Relaxed structures from a DFT study of P on N's site in ScAl7N8 (Cm)

They can include metastable forms and reference structures, such as a clean host or a free molecule. Learned potentials proposed many of the starting structures, and made any amorphous part.

A periodic cell (Al28N31PSc4, charge +4), relaxed in r2SCAN:
64
Lattice="-5.0116 6.3218 5.4805 5.0116 6.3218 -5.4805 -5.0257 6.3218 -5.484" pbc="T T T"
Al 0.066 11.016 -8.269
Al -2.42 9.45 -7.475
N -0.591 9.46 -7.537
Al -2.488 12.596 -7.295
N -0.525 12.582 -7.292
Al -2.702 15.752 -7.314
Al -4.6 9.66 -5.787
Sc -0.199 9.533 -5.556
N 1.871 9.508 -5.571
N 2.005 6.342 -5.466
N -3.018 6.359 -5.482
N -2.8 9.488 -5.512
N -3.01 12.597 -5.465
Al -4.964 15.823 -5.452
N -2.999 15.799 -5.47
Al -2.356 7.841 -4.551
N -5.586 17.36 -4.555
N -0.43 7.779 -4.492
Al 1.934 7.956 -4.502
N -5.619 10.648 -4.488
Al -2.385 11.126 -4.501
Al -2.483 14.187 -4.547
N -5.599 14.309 -4.541
N -0.531 11.196 -4.437
P -5.987 9.039 -3.91
N -3.055 4.715 -2.755
Al 0.051 4.739 -2.803
N 1.948 4.723 -2.753
Al -4.951 14.221 -2.779
N -2.889 7.873 -2.711
N -3.036 11.042 -2.715
Al -4.879 11.093 -2.7
Al 0.045 11.088 -2.673
N -3.057 14.205 -2.745
Al -0.049 7.839 -2.637
N 1.829 7.818 -2.633
Al -4.664 7.723 -2.44
N -5.65 9.336 -2.205
N -0.513 3.126 -1.854
N -0.578 6.228 -1.876
N -5.551 12.599 -1.863
N -0.578 12.657 -1.863
Al -2.476 3.135 -1.849
Al -2.421 6.214 -1.825
Al -2.368 9.502 -1.791
N -0.489 9.486 -1.8
Al -7.492 12.633 -1.84
Al -2.467 12.666 -1.831
Sc -5.115 9.481 -0.056
N -2.999 6.313 -0.003
N -3.021 9.484 -0.027
Al -4.974 12.592 -0.023
Sc -0.103 0.164 0.084
Al -4.954 6.314 0.061
Sc -0.065 6.265 0.065
Al -2.686 4.697 0.907
Al -2.469 7.925 0.911
Al -2.467 11.048 0.915
Al -7.511 11.09 0.92
N -5.616 11.143 0.941
N -5.595 7.818 0.954
Al -4.957 7.858 2.711
N -3.061 7.864 2.718
N -3.055 4.722 2.754

A periodic cell (Al28N31PSc4, charge -2), relaxed in r2SCAN:
64
Lattice="-5.0116 6.3218 5.4805 5.0116 6.3218 -5.4805 -5.0257 6.3218 -5.484" pbc="T T T"
Al 0.01 11.069 -8.238
N -0.613 9.482 -7.504
Al -2.479 9.508 -7.377
N -0.525 12.63 -7.258
Al -2.443 12.656 -7.297
Al -2.525 15.809 -7.284
Al -4.799 9.938 -5.73
Sc -4.857 18.741 -5.649
N -2.739 9.461 -5.488
Sc -0.23 9.491 -5.51
N 1.877 9.519 -5.493
Sc -4.972 12.534 -5.534
N -2.869 12.73 -5.47
Al -0.046 6.297 -5.427
Al -5.004 15.762 -5.426
N -3.048 15.83 -5.427
Al 2.263 7.913 -4.569
P -5.528 8.067 -4.637
Al -2.485 11.12 -4.573
Al -2.472 7.873 -4.504
N -0.598 11.185 -4.471
Al -2.451 14.246 -4.512
N -5.617 14.292 -4.502
N -5.606 17.275 -4.515
N -0.546 7.793 -4.449
N -5.764 11.043 -4.374
N 2.021 4.79 -2.783
Al -4.997 14.225 -2.767
N -3.111 4.755 -2.71
N -3.039 7.934 -2.659
Al -0.011 7.907 -2.69
N 1.889 7.907 -2.683
Al -5.03 11.038 -2.713
N -3.114 11.043 -2.743
Al -0.003 11.071 -2.749
N -3.113 14.232 -2.73
Al 0.087 4.787 -2.553
Al -4.919 7.919 -2.543
N -0.644 3.12 -1.962
N -0.687 12.62 -1.983
N -0.694 6.394 -1.938
Al -2.507 3.158 -1.808
Al -2.523 6.325 -1.799
N -5.649 9.497 -1.824
Al -2.438 9.507 -1.81
N -0.534 9.513 -1.799
Al -2.556 12.648 -1.846
Al -7.423 12.653 -1.84
N -5.543 12.656 -1.807
N -3.087 6.331 0.035
N -2.929 9.488 0.007
N -7.833 12.614 0.007
N -3.135 12.611 -0.021
Al -5.011 6.326 0.058
Sc -4.989 9.525 0.102
Al -2.453 7.899 0.941
Al -2.448 11.085 0.91
Al -2.556 4.721 0.964
N -5.585 7.823 0.989
Al -7.425 11.069 1.009
N -5.571 11.169 1.091
N -3.124 4.761 2.818
Al -5.025 7.879 2.759
N -3.092 7.889 2.764

A periodic cell (Al28N31PSc4, charge -4), relaxed in r2SCAN:
64
Lattice="-5.0116 6.3218 5.4805 5.0116 6.3218 -5.4805 -5.0257 6.3218 -5.484" pbc="T T T"
Al 0.027 11.026 -8.275
N -0.598 9.45 -7.536
Al -2.457 9.496 -7.409
N -0.602 12.461 -7.327
Al -2.454 12.629 -7.328
Al -2.561 15.832 -7.304
Al -4.783 9.922 -5.661
N -2.668 9.447 -5.526
N 1.892 9.505 -5.498
Sc -0.234 9.553 -5.531
N -2.893 12.778 -5.506
Al -5.026 15.765 -5.469
N -3.088 15.834 -5.445
Al 2.311 7.918 -4.571
Al -2.481 11.156 -4.638
N -0.496 7.797 -4.505
Al -2.415 7.86 -4.55
N -0.584 11.282 -4.522
N -5.6 14.287 -4.522
Al -2.48 14.264 -4.512
N -5.59 17.272 -4.543
P -5.458 8.071 -4.447
N -5.775 11.045 -4.386
N 1.983 4.753 -2.807
N -3.105 11.049 -2.773
Al -0.025 11.111 -2.789
Al -4.99 14.212 -2.785
N -3.083 4.733 -2.74
N -2.927 7.914 -2.74
Al -0.014 7.895 -2.732
N 1.881 7.902 -2.7
Al -5.038 11.058 -2.735
N -3.119 14.231 -2.717
Al 0.075 4.751 -2.622
Al -4.838 7.912 -2.218
N -0.654 6.358 -1.97
N -0.623 3.132 -1.873
N -0.523 9.518 -1.853
N -5.75 9.637 -1.855
Al -7.42 12.638 -1.87
Al -2.548 12.641 -1.854
N -0.684 12.625 -1.935
Al -2.495 3.156 -1.799
Al -2.495 6.322 -1.825
Al -2.433 9.483 -1.841
N -5.536 12.672 -1.828
Sc 0.042 6.196 -0.069
Al -4.961 6.539 -0.064
Sc -9.869 12.474 -0.12
N -2.995 6.283 0.023
Sc -4.934 9.359 -0.006
N -2.834 9.516 -0.007
N -7.82 12.604 -0.029
Al -5.033 12.593 0.037
N -3.105 12.616 -0.028
Al -2.444 7.889 0.89
Al -2.433 11.084 0.898
Al -2.558 4.709 0.959
Al -7.392 11.046 0.964
N -5.675 7.843 1.126
N -5.552 11.133 1.053
N -3.091 7.883 2.739
N -3.161 4.778 2.787
Al -5.033 7.891 2.803

A periodic cell (Al28N31PSc4, charge -3, atomic moments summing to 0.5 μB), relaxed in r2SCAN:
64
Lattice="-5.0116 6.3218 5.4805 5.0116 6.3218 -5.4805 -5.0257 6.3218 -5.484" pbc="T T T"
Al 0.033 11.054 -8.259
N -0.594 9.474 -7.528
Al -2.455 9.494 -7.402
N -0.555 12.553 -7.297
Al -2.439 12.653 -7.326
Al -2.555 15.826 -7.306
Al -4.783 9.931 -5.674
N -2.682 9.429 -5.525
Sc -0.238 9.511 -5.522
N 1.885 9.512 -5.503
Sc -4.956 12.522 -5.543
N -2.863 12.771 -5.505
Al -5.015 15.765 -5.452
N -3.071 15.833 -5.445
Al 2.301 7.919 -4.579
Al -2.504 11.133 -4.636
N -0.516 7.779 -4.477
Al -2.437 7.855 -4.533
P -5.473 8.07 -4.521
N -0.6 11.231 -4.507
N -5.599 14.284 -4.519
Al -2.46 14.262 -4.52
N -5.593 17.277 -4.529
N -5.797 11.058 -4.39
N 2.005 4.771 -2.792
N -3.113 11.043 -2.771
Al -0.021 11.095 -2.777
Al -4.983 14.225 -2.782
N -3.081 4.744 -2.733
N -2.966 7.92 -2.702
Al -0.006 7.892 -2.715
N 1.887 7.906 -2.704
Al -5.042 11.054 -2.741
N -3.104 14.235 -2.729
Al 0.086 4.761 -2.62
Al -4.859 7.931 -2.349
N -0.656 6.357 -1.953
N -0.685 12.627 -1.964
N -0.614 3.138 -1.905
N -5.72 9.581 -1.865
Al -7.418 12.646 -1.862
Al -2.551 12.642 -1.859
Al -2.49 3.159 -1.804
Al -2.494 6.319 -1.817
Al -2.425 9.497 -1.833
N -0.521 9.513 -1.835
N -5.534 12.67 -1.827
Sc -9.866 12.451 -0.148
N -3.055 6.318 0.017
Al -4.997 6.422 0.002
Sc -4.944 9.417 0.012
N -2.86 9.503 -0.004
N -7.82 12.601 -0.018
Al -5.037 12.597 0.036
N -3.112 12.615 -0.03
Al -2.438 7.894 0.911
Al -2.436 11.085 0.901
Al -2.577 4.724 0.953
Al -7.399 11.05 0.973
N -5.548 11.128 1.05
N -5.628 7.831 1.06
N -3.085 7.885 2.742
N -3.153 4.777 2.795
Al -5.022 7.891 2.781

A periodic cell (Al28N31PSc4, charge -1, atomic moments summing to 0.5 μB), relaxed in r2SCAN:
64
Lattice="-5.0116 6.3218 5.4805 5.0116 6.3218 -5.4805 -5.0257 6.3218 -5.484" pbc="T T T"
Al 0.012 11.068 -8.225
N -0.623 9.48 -7.484
Al -2.482 9.505 -7.376
Al -2.446 12.659 -7.29
Al -2.527 15.806 -7.292
N -0.527 12.626 -7.239
Al -4.822 9.851 -5.681
Sc -4.857 18.702 -5.654
Al -0.068 6.313 -5.451
N -2.866 9.525 -5.495
Sc -0.167 9.506 -5.511
N 1.914 9.514 -5.491
N -2.907 12.697 -5.461
Al -5.009 15.762 -5.424
N -3.054 15.826 -5.434
Al 2.261 7.896 -4.559
P -5.539 8.002 -4.614
N -0.583 7.821 -4.468
Al -2.512 7.9 -4.518
Al -2.454 11.13 -4.532
N -0.587 11.182 -4.471
Al -2.459 14.236 -4.517
N -5.614 14.286 -4.498
N -5.626 17.262 -4.493
N -5.693 11.014 -4.423
Al 0.014 11.074 -2.751
Al -4.985 14.233 -2.759
N -3.103 4.753 -2.714
Al 0.054 4.805 -2.655
N 1.975 4.786 -2.748
N -3.031 7.938 -2.657
Al -0.023 7.912 -2.701
N 1.877 7.901 -2.681
Al -5.011 11.036 -2.718
N -3.101 11.048 -2.73
N -3.092 14.244 -2.72
Al -4.909 7.91 -2.526
N -0.677 12.628 -1.983
N -0.587 3.173 -1.925
N -0.674 6.372 -1.944
Al -2.482 3.17 -1.807
Al -2.515 6.324 -1.808
N -5.65 9.496 -1.845
Al -2.433 9.512 -1.798
N -0.529 9.517 -1.795
Al -7.422 12.657 -1.849
N -5.542 12.655 -1.835
Al -2.548 12.651 -1.83
N -3.057 6.325 0.037
Sc 0.03 6.257 -0.038
N -2.936 9.487 0.017
N -7.839 12.627 -0.005
N -3.156 12.609 -0.011
Al -4.99 6.328 0.068
Sc -4.997 9.519 0.079
Al -2.458 7.906 0.948
Al -2.468 11.083 0.928
Al -2.516 4.714 0.958
N -5.592 7.825 0.996
Al -7.441 11.071 0.992
N -5.59 11.171 1.05
N -3.099 4.76 2.796
Al -5.014 7.89 2.766
N -3.089 7.894 2.766

A periodic cell (Al28N31PSc4, charge +1, atomic moments summing to 0.7 μB), relaxed in r2SCAN:
64
Lattice="-5.0116 6.3218 5.4805 5.0116 6.3218 -5.4805 -5.0257 6.3218 -5.484" pbc="T T T"
Al 0.04 11.046 -8.231
N -0.616 9.472 -7.501
Al -2.465 9.481 -7.416
Al -2.45 12.642 -7.294
Al -2.523 15.779 -7.311
N -0.515 12.586 -7.224
Al -4.771 9.669 -5.703
N -2.887 9.518 -5.518
Sc -0.154 9.536 -5.533
N 1.915 9.504 -5.523
N -2.97 12.641 -5.472
Sc -5.038 12.653 -5.461
N -3.037 15.807 -5.458
Al -4.982 15.804 -5.449
Al 2.047 7.872 -4.554
N -0.499 7.807 -4.492
Al -2.43 7.889 -4.531
N -5.598 10.907 -4.529
Al -2.436 11.119 -4.513
Al -2.467 14.209 -4.541
N -5.605 14.323 -4.506
N -5.602 17.313 -4.514
P -5.747 8.173 -4.416
N -0.579 11.176 -4.444
Al 0.043 4.798 -2.785
Al -4.964 14.23 -2.76
N -3.077 4.734 -2.735
N 1.951 4.767 -2.745
N -2.974 7.901 -2.682
Al -0.028 7.89 -2.669
N 1.857 7.874 -2.664
Al -4.976 11.008 -2.744
N -3.079 11.034 -2.73
Al 0.051 11.067 -2.72
N -3.062 14.229 -2.731
Al -4.827 7.844 -2.448
N -0.517 3.203 -1.915
N -0.611 6.299 -1.912
N -5.625 9.456 -1.894
Al -7.446 12.638 -1.868
N -5.549 12.627 -1.885
N -0.624 12.637 -1.937
Al -2.459 3.16 -1.83
Al -2.469 6.276 -1.816
Al -2.411 9.505 -1.798
N -0.519 9.503 -1.799
Al -2.518 12.637 -1.844
Sc -9.967 12.587 -0.062
N -3.007 6.307 0.029
N -2.947 9.478 0.007
Al -5.063 12.606 -0.038
N -3.133 12.585 -0.03
N -7.912 12.657 -0.018
Al -4.955 6.301 0.083
Sc -5.017 9.5 0.053
Al -2.49 4.682 0.927
Al -2.456 7.911 0.937
Al -7.484 11.069 0.945
Al -2.463 11.062 0.923
N -5.598 7.8 0.981
N -5.628 11.173 0.976
Al -4.986 7.882 2.734
N -3.08 7.882 2.743
N -3.051 4.73 2.755

A periodic cell (Al28N31PSc4, charge +3, atomic moments summing to 0.5 μB), relaxed in r2SCAN:
64
Lattice="-5.0116 6.3218 5.4805 5.0116 6.3218 -5.4805 -5.0257 6.3218 -5.484" pbc="T T T"
Al 0.058 11.012 -8.255
N -0.589 9.45 -7.528
Al -2.422 9.461 -7.465
Al -2.485 12.606 -7.29
Al -2.65 15.758 -7.325
N -0.529 12.54 -7.233
Al -4.644 9.61 -5.808
N 1.875 9.512 -5.56
N 1.989 6.336 -5.474
N -3.023 6.368 -5.477
N -2.815 9.504 -5.527
Sc -0.194 9.536 -5.539
N -3.017 12.606 -5.462
Al -4.964 15.831 -5.453
N -2.997 15.803 -5.475
Al -2.481 14.191 -4.552
N -0.469 7.787 -4.489
Al -2.386 7.86 -4.539
Al 2.029 7.953 -4.511
N -5.638 10.648 -4.48
Al -2.405 11.122 -4.502
N -5.593 14.308 -4.542
N -5.584 17.368 -4.543
N -0.551 11.191 -4.411
P -5.837 8.868 -4.015
N -3.06 4.724 -2.755
N 1.951 4.736 -2.756
Al 0.052 4.757 -2.819
Al -4.953 14.216 -2.779
N -2.91 7.872 -2.685
N -3.058 11.041 -2.713
Al -4.917 11.07 -2.711
Al 0.044 11.094 -2.657
N -3.057 14.21 -2.747
N 1.834 7.837 -2.645
Al -0.043 7.857 -2.648
Al -4.709 7.681 -2.452
N -5.665 9.339 -2.198
Al -2.474 3.145 -1.85
N -0.521 3.164 -1.917
N -0.575 6.243 -1.884
N -5.558 12.606 -1.867
N -0.583 12.676 -1.856
Al -2.421 6.226 -1.82
Al -2.384 9.498 -1.791
N -0.504 9.493 -1.793
Al -7.498 12.639 -1.834
Al -2.472 12.663 -1.834
Sc -5.101 9.48 -0.065
N -2.984 6.303 0.015
N -3.011 9.487 -0.015
Al -4.985 12.613 -0.026
Sc -0.101 0.205 0.111
Al -4.947 6.294 0.083
Sc -0.065 6.251 0.062
Al -2.625 4.681 0.921
N -5.593 7.814 0.945
Al -2.462 7.925 0.918
Al -7.511 11.098 0.917
Al -2.46 11.055 0.918
N -5.617 11.152 0.923
Al -4.967 7.872 2.705
N -3.066 7.873 2.723
N -3.058 4.726 2.759

A periodic cell (Al28N31PSc4, charge +1, atomic moments summing to 0.6 μB), relaxed in r2SCAN:
64
Lattice="-5.0116 6.3218 5.4805 5.0116 6.3218 -5.4805 -5.0257 6.3218 -5.484" pbc="T T T"
Al 0.054 11.034 -8.153
N -0.629 9.457 -7.404
Al -2.51 9.433 -7.283
Al -2.44 12.636 -7.312
N -0.535 12.639 -7.313
Al -0.444 6.309 -5.464
Sc 0.014 9.422 -5.473
Al -4.972 9.51 -5.483
N -3.056 9.47 -5.477
N 2.101 9.491 -5.479
Sc -4.997 12.637 -5.489
N -2.93 12.637 -5.494
Al -4.977 15.766 -5.484
N -3.061 15.803 -5.48
Al -2.453 11.042 -4.606
Al -2.455 14.232 -4.606
N -0.709 7.835 -4.452
Al -2.578 7.908 -4.5
N -5.492 8.035 -4.456
N -5.61 10.974 -4.511
N -0.574 11.122 -4.536
N -5.613 14.302 -4.511
N -5.501 17.242 -4.457
Al 2.714 8.153 -4.34
N -3.079 11.017 -2.81
Al 0.052 11.043 -2.78
N -3.083 14.262 -2.814
N -3.081 4.719 -2.671
Al 0.016 4.749 -2.735
N 1.936 4.706 -2.656
Al -4.953 7.92 -2.674
N -3.076 7.912 -2.67
Al 0.018 7.878 -2.736
N 1.939 7.922 -2.662
Al -5 11.054 -2.749
Al -5.001 14.222 -2.749
Al -2.392 12.642 -2.162
N -0.539 12.636 -2.022
N -0.604 6.314 -1.931
N -5.639 9.496 -1.924
Al -7.55 12.636 -1.879
N -5.652 12.637 -1.883
Al -2.423 3.135 -1.838
N -0.521 3.143 -1.83
Al -2.486 6.314 -1.831
Al -7.52 9.518 -1.805
Al -2.422 9.496 -1.838
N -0.52 9.486 -1.833
Al -4.994 6.315 0.013
N -3.042 6.315 0.007
Sc -5 9.527 0.006
N -2.912 9.462 0.002
N -7.985 12.636 -0.009
P -3.114 12.643 -0.017
Sc -0.092 12.638 -0.018
Al -2.453 4.761 0.937
N -5.588 7.828 0.945
Al -2.455 7.87 0.936
Al -7.592 11.041 0.981
N -5.727 11.11 1.031
Al -2.307 10.797 1.145
N -3.076 4.728 2.727
Al -4.963 7.909 2.701
N -3.078 7.901 2.727

A periodic cell (Al56N63PSc8), relaxed in r2SCAN:
128
Lattice="-10.0372 -6.3218 -0.0035 10.0372 -6.3218 0.0035 0.0141 -6.3218 10.9645" pbc="T T T"
N -2.949 -9.568 0.011
Sc -5.028 -9.47 0.016
Al 0.04 -9.507 0.019
N 1.964 -9.482 0.007
Sc 5.009 -9.496 0.019
N -7.935 -6.322 -0.004
Al -5.376 -6.322 0.03
P -3.068 -6.322 0.018
Sc -0.163 -6.322 0.004
N 1.973 -6.322 0.004
Al 5.023 -6.322 0.033
N 6.978 -6.322 0.016
N 1.964 -3.162 0.007
N -2.949 -3.077 0.012
Al 0.04 -3.136 0.019
Al 2.507 -7.877 0.941
Al 2.506 -4.767 0.941
Al -2.471 -11.102 0.95
N -0.581 -10.995 0.995
Al 2.483 -11.04 0.979
N -0.518 -8.061 1.031
Al -7.554 -7.926 0.975
N -5.706 -7.851 1.034
Al 7.567 -7.864 0.954
N 4.4 -7.811 0.985
N -5.706 -4.792 1.034
N 4.401 -4.833 0.984
N -0.518 -4.582 1.031
N -0.58 -1.648 0.995
Al -2.373 -8.152 1.088
Al -2.373 -4.492 1.089
Al 5.028 -7.884 2.745
Al 5.028 -4.76 2.745
N -3.092 -11.085 2.759
Al 0.007 -11.049 2.767
N 1.904 -11.047 2.786
Al -10.03 -7.916 2.763
N -8.133 -7.919 2.783
Al -5.003 -7.89 2.756
N -3.092 -7.933 2.819
Al 0.054 -7.931 2.781
N 1.947 -7.918 2.776
N 6.945 -7.881 2.763
Al -5.002 -4.754 2.755
N -3.092 -4.712 2.819
Al 0.054 -4.713 2.782
N 1.947 -4.725 2.776
N -5.652 -6.322 3.549
Al 2.497 -12.644 3.65
N -0.647 -9.489 3.563
N 4.386 -6.322 3.55
N -0.647 -3.154 3.563
Al -2.453 -12.644 3.661
N -0.541 -12.643 3.671
Al -7.458 -9.482 3.666
N -5.55 -9.487 3.67
Al -2.529 -9.508 3.685
Al 2.579 -9.483 3.669
N 4.488 -9.478 3.673
Al 7.509 -9.457 3.689
Al -2.446 -6.322 3.658
N -0.527 -6.322 3.662
Al 2.508 -6.322 3.652
N -2.956 -12.644 5.478
Al 0.033 -12.644 5.51
N 1.987 -12.644 5.506
Sc 5.009 -12.644 5.489
N -7.968 -9.481 5.485
Al -5 -9.485 5.516
N -3.052 -9.48 5.506
Sc 0.002 -9.477 5.484
N 2.069 -9.485 5.488
Al 5.037 -9.48 5.519
N 6.985 -9.486 5.51
N -2.96 -6.322 5.483
Al 0.017 -6.322 5.516
N 1.972 -6.322 5.504
Sc 5.007 -6.322 5.485
Sc 0.003 -3.167 5.484
Al -2.466 -14.232 6.387
Al 2.56 -14.238 6.432
Al -2.466 -11.057 6.387
Al 7.554 -11.079 6.434
Al -7.494 -11.049 6.425
Al 2.56 -11.049 6.431
Al -2.483 -7.887 6.431
Al 2.543 -7.916 6.429
N -0.582 -14.139 6.457
N -0.582 -11.149 6.457
N -5.616 -10.972 6.469
N 4.439 -10.969 6.481
N -5.598 -7.996 6.477
N 4.421 -7.993 6.472
N -0.601 -7.81 6.47
N -0.601 -4.834 6.47
N -3.081 -14.266 8.169
Al 0.066 -14.225 8.21
N 1.96 -14.223 8.237
N -8.127 -11.066 8.227
Al -4.994 -11.054 8.225
Al 0.066 -11.063 8.21
N 1.96 -11.065 8.237
N 6.951 -11.052 8.246
N -3.081 -11.022 8.169
Al 5.041 -11.044 8.246
Al -4.996 -7.921 8.242
N -3.086 -7.914 8.243
Al 0.008 -7.889 8.227
N 1.91 -7.9 8.231
Al 5.043 -7.912 8.228
Al 0.008 -4.755 8.226
Al -2.409 -12.644 8.854
N -0.548 -12.644 8.952
N -5.636 -9.495 9.04
N 4.401 -9.471 9.044
N -0.632 -6.322 9.032
Al -2.442 -15.804 9.142
N -0.527 -15.799 9.144
Al 2.516 -15.813 9.126
Al -7.512 -12.644 9.09
N -5.627 -12.644 9.094
Al 7.517 -12.644 9.13
Al -2.442 -9.484 9.143
N -0.527 -9.489 9.144
Al 2.516 -9.475 9.126
Al 2.548 -12.644 9.158
N 4.477 -12.644 9.156
Sc -10.008 -12.644 10.951

A periodic cell (Al56N63PSc8, charge +2), relaxed in r2SCAN:
128
Lattice="-10.0372 -6.3218 -0.0035 10.0372 -6.3218 0.0035 0.0141 -6.3218 10.9645" pbc="T T T"
N -2.917 -9.597 0.023
Al 0.044 -9.489 0.016
Sc -4.977 -9.397 0.014
Sc -0.017 -6.368 0.033
N 7.067 -6.353 0.023
N -7.835 -6.338 -0.001
N 2.061 -6.319 0.009
Al 5.074 -6.311 0.028
N -2.866 -3.113 0.035
P -3.357 -6.508 0.182
N -4.83 -7.44 0.823
Al 2.585 -4.77 0.945
Al -2.448 -11.119 0.971
N -0.548 -10.98 1.014
Al 2.441 -10.934 1.039
N -0.483 -8.057 1.05
Al -8.169 -7.956 0.951
Al 2.565 -7.878 0.951
Al 7.652 -7.889 0.961
N 4.454 -7.801 0.979
N 4.473 -4.79 0.966
N -5.753 -4.708 1.028
N -0.596 -4.673 1.011
N -0.333 -1.645 0.968
Al -2.298 -8.223 1.148
Al -2.452 -4.583 1.121
Al -4.957 -11.062 2.732
Al 5.069 -7.873 2.743
N 1.968 -4.712 2.75
Al -0.001 -14.233 2.846
N -3.047 -11.087 2.776
Al 0.021 -11.052 2.799
Al 5.027 -11.055 2.756
N 1.911 -11.039 2.815
N -8.114 -7.907 2.785
Al 0.087 -7.934 2.811
N 1.98 -7.914 2.774
N 7.009 -7.887 2.751
Al -4.832 -7.803 2.751
Al 0.066 -4.727 2.769
N -2.97 -7.942 2.889
N -3.102 -4.729 2.856
N -5.643 -6.321 3.509
N 4.421 -6.299 3.532
N -0.637 -3.17 3.549
Al -7.418 -9.469 3.64
N -0.602 -9.497 3.591
N -5.505 -9.419 3.58
Al 2.535 -6.311 3.642
Al -2.442 -12.648 3.688
N -0.53 -12.645 3.698
Al 2.521 -12.637 3.654
Al -2.475 -9.53 3.734
Al 2.595 -9.468 3.692
N 4.507 -9.461 3.676
Al 7.517 -9.47 3.701
Al -2.392 -6.32 3.703
N -0.484 -6.315 3.674
N -2.963 -12.658 5.495
Al 0.045 -12.652 5.539
N 1.999 -12.645 5.503
Sc 5.012 -12.629 5.476
Sc -10.024 -9.487 5.482
N -7.951 -9.466 5.453
Al -4.978 -9.46 5.489
N -3.036 -9.503 5.536
Sc 0.011 -9.504 5.521
N 2.073 -9.495 5.496
Al 5.05 -9.479 5.525
N 6.996 -9.487 5.517
N -2.958 -6.327 5.501
Al 0.047 -6.322 5.518
N 2.001 -6.318 5.498
Sc 5.002 -6.322 5.484
Al -2.469 -14.237 6.409
Al 2.566 -14.234 6.43
Al -2.475 -11.09 6.43
Al 2.563 -11.057 6.441
Al 7.56 -11.081 6.435
Al -7.483 -11.03 6.395
N -5.608 -10.945 6.435
Al -2.472 -7.894 6.433
Al 2.548 -7.927 6.409
N -0.582 -14.144 6.484
N -0.592 -11.181 6.493
N 4.442 -10.967 6.49
N -5.588 -7.983 6.467
N 4.419 -7.997 6.471
N -0.591 -7.811 6.458
N -0.594 -4.831 6.451
N -3.111 -14.297 8.19
Al 0.036 -14.216 8.239
N 1.943 -14.205 8.242
N -3.108 -11.06 8.229
Al 0.032 -11.113 8.239
N 1.94 -11.093 8.249
N 6.964 -11.062 8.25
N -8.141 -11.045 8.203
Al -5.017 -11.028 8.201
Al 5.059 -11.043 8.248
Al -4.981 -7.918 8.229
Al 0 -7.912 8.207
N 1.898 -7.932 8.215
Al 5.021 -7.92 8.221
Al -0.001 -4.734 8.195
N -3.071 -7.934 8.25
Al -2.533 -12.701 8.949
Al -7.56 -12.651 8.964
N -5.682 -12.619 9.04
N -5.643 -9.48 9.041
N -0.616 -6.322 8.995
Al -2.437 -15.827 9.146
Al 2.511 -15.795 9.12
N -0.66 -12.663 9.062
Al 7.528 -12.657 9.113
Al -2.44 -9.504 9.135
N -0.533 -9.51 9.124
Al 2.515 -9.502 9.114
N 4.403 -9.473 9.072
N -0.528 -15.808 9.154
Al 2.599 -12.649 9.151
N 4.518 -12.644 9.157
Sc 0.013 -18.873 10.885
Al -5.827 -12.517 10.911
Al -0.018 -9.566 10.935
N 1.964 -15.777 10.963
Sc -4.963 -9.472 10.961
N 1.972 -9.526 10.962
